Relaxed surfaces of TiTaC2 (P4/mmm)

Miller indices refer to the conventional cell with roughly a = 3.1 Å, c = 4.4 Å. A slab's termination, or an adsorbate's site, needn't be the most stable one. Unless it was free, the lattice is the bulk crystal's, which may come from another functional.

A (110) slab with OH added as an adsorbate (C16HOTa8Ti8), relaxed in RPBE with the first 16 atoms held:
34
Lattice="4.4232 4.4381 0 -4.4232 4.4381 0 0 0 21.5571" pbc="T T F"
C 0 2.219 6.168
C -2.212 4.438 6.159
C 2.212 4.438 6.159
C 0 6.657 6.168
Ti 0 0 6.317
Ta -2.212 2.219 6.315
Ta 2.212 2.219 6.315
Ti 0 4.438 6.317
C 0 0 8.399
C -2.212 2.219 8.384
C 2.212 2.219 8.384
C 0 4.438 8.399
Ti 0 2.219 8.459
Ta -2.212 4.438 8.463
Ta 2.212 4.438 8.463
Ti 0 6.657 8.459
Ta -2.211 2.253 10.609
Ti -4.396 4.438 10.622
Ti -0.025 4.438 10.616
Ta -2.211 6.622 10.609
C 0.001 2.218 10.661
C -2.211 4.438 10.7
C 2.213 4.438 10.664
C 0.001 6.657 10.661
Ti 0 2.22 12.747
Ta 2.211 4.437 12.724
Ti -0.001 6.655 12.747
C 2.212 2.24 12.884
C 0.012 4.437 12.888
C 4.408 4.437 12.892
C 2.212 6.635 12.884
Ta -2.208 4.436 13.068
O -2.197 4.435 15.031
H -2.993 4.436 15.578

A (110) slab with OH added as an adsorbate (C16HOTa8Ti8), relaxed in RPBE with the first 16 atoms held:
34
Lattice="4.4232 4.4381 0 -4.4232 4.4381 0 0 0 21.5571" pbc="T T F"
C 0 2.219 6.168
C -2.212 4.438 6.159
C 2.212 4.438 6.159
C 0 6.657 6.168
Ti 0 0 6.317
Ta -2.212 2.219 6.315
Ta 2.212 2.219 6.315
Ti 0 4.438 6.317
C 0 0 8.399
C -2.212 2.219 8.384
C 2.212 2.219 8.384
C 0 4.438 8.399
Ti 0 2.219 8.459
Ta -2.212 4.438 8.463
Ta 2.212 4.438 8.463
Ti 0 6.657 8.459
Ti 0 0.025 10.618
Ta -2.189 2.219 10.607
C 0 2.219 10.65
Ta 2.188 2.219 10.607
Ti 0 4.41 10.622
C 0 6.656 10.648
C -2.211 4.438 10.675
C 2.211 4.438 10.675
Ta -2.214 4.438 12.75
Ta 2.214 4.439 12.75
Ti 0 6.656 12.735
C 0 4.458 12.899
C -2.188 6.657 12.897
C 2.188 6.657 12.897
C 0 8.859 12.891
Ti 0 2.219 13.161
O 0 2.212 15.027
H -0.002 2.998 15.591
